Relaxed crystal structures

NbZn3 (Pm-3m), relaxed in PBE:
{"group": "Pm-3m", "cell": {"a": 3.937}, "sites": [["Nb", "1a", 0, 0, 0], ["Zn", "3c", 0, 0.5, 0.5]]}

Ni3Al (Pm-3m), relaxed in PBE:
{"group": "Pm-3m", "cell": {"a": 3.567}, "sites": [["Al", "1a", 0, 0, 0], ["Ni", "3c", 0, 0.5, 0.5]]}

Co3Si (Pm-3m), relaxed in PBE:
{"group": "Pm-3m", "cell": {"a": 3.48}, "sites": [["Si", "1a", 0, 0, 0], ["Co", "3c", 0, 0.5, 0.5]]}

Ni3P (Pm-3m), relaxed in PBE:
{"group": "Pm-3m", "cell": {"a": 3.499}, "sites": [["P", "1a", 0, 0, 0], ["Ni", "3c", 0, 0.5, 0.5]]}

CoBe3 (Pm-3m), relaxed in PBE:
{"group": "Pm-3m", "cell": {"a": 3.219}, "sites": [["Co", "1a", 0, 0, 0], ["Be", "3c", 0, 0.5, 0.5]]}

FeBe3 (Pm-3m), relaxed in PBE:
{"group": "Pm-3m", "cell": {"a": 3.244}, "sites": [["Fe", "1a", 0, 0, 0], ["Be", "3c", 0, 0.5, 0.5]]}

CrBe3 (Pm-3m), relaxed in PBE:
{"group": "Pm-3m", "cell": {"a": 3.273}, "sites": [["Cr", "1a", 0, 0, 0], ["Be", "3c", 0, 0.5, 0.5]]}

RhBe3 (Pm-3m), no spin, relaxed in PBE:
{"group": "Pm-3m", "cell": {"a": 3.373}, "sites": [["Rh", "1a", 0, 0, 0], ["Be", "3c", 0, 0.5, 0.5]]}

NiBe3 (Pm-3m), relaxed in PBE:
{"group": "Pm-3m", "cell": {"a": 3.241}, "sites": [["Ni", "1a", 0, 0, 0], ["Be", "3c", 0, 0.5, 0.5]]}
